Relaxed surfaces of RhLiZn6F28K10N2H8 (P1)

Miller indices refer to the conventional cell with roughly a = 8.1 Å, b = 8.1 Å, c = 10.9 Å, alpha = 79.3°, beta = 79.3°, gamma = 90.0°. A slab's termination, or an adsorbate's site, needn't be the most stable one. Unless it was free, the lattice is the bulk crystal's, which may come from another functional.

A (001) slab (28 F, 8 H, 10 K, 1 Li, 2 N, 1 Rh and 6 Zn atoms), relaxed in r2SCAN+rVV10 with the first 9 atoms held:
56
Lattice="8.031 0 0 -0.0028 8.061 0 0 0 25.4835" pbc="T T F"
K 3.887 0.038 12.712
K 7.717 0.043 12.701
F 1.813 2.085 12.722
F 5.792 2.052 12.683
K 3.894 4.061 12.744
K 7.732 4.066 12.717
F 1.802 6.069 12.74
F 5.802 6.085 12.675
F 1.752 0.076 14.631
H 0.312 0.08 7.86
H 7.052 7.259 8.547
N 7.658 0.046 8.607
H 7.041 0.89 8.601
F 1.858 2.117 8.621
F 5.841 6.075 8.639
F 5.846 2.062 8.688
F 1.861 6.02 8.699
K 3.752 0.027 8.848
K 3.794 4.074 8.843
K 7.864 4.08 8.846
H 0.156 0.017 9.485
Zn 1.784 2.058 10.597
F 1.704 0.05 10.704
F 5.795 0.032 10.679
F 3.778 2.01 10.697
Zn 5.811 2.051 10.713
F 7.836 2.117 10.734
F 5.772 4.076 10.666
F 7.818 6.026 10.733
Zn 1.788 6.076 10.691
F 3.801 6.122 10.712
Zn 5.815 6.089 10.66
F 1.833 4.054 10.758
F 5.815 0.003 14.693
Rh 1.791 2.046 14.716
F 3.762 2.009 14.702
Li 5.798 2.055 14.679
F 7.848 2.072 14.697
F 5.828 4.09 14.686
F 3.768 6.113 14.696
Zn 5.795 6.071 14.724
F 7.834 6.058 14.671
F 1.837 4.026 14.772
Zn 1.792 6.081 14.761
H 3.677 3.989 15.918
K 3.884 0.05 16.541
K 7.696 0.056 16.544
K 7.724 4.054 16.535
F 1.742 1.979 16.692
F 1.694 6.207 16.702
F 5.815 2.029 16.789
N 4.126 3.976 16.833
F 5.814 6.104 16.773
H 4.791 3.129 16.859
H 4.682 4.852 16.918
H 3.392 3.924 17.53
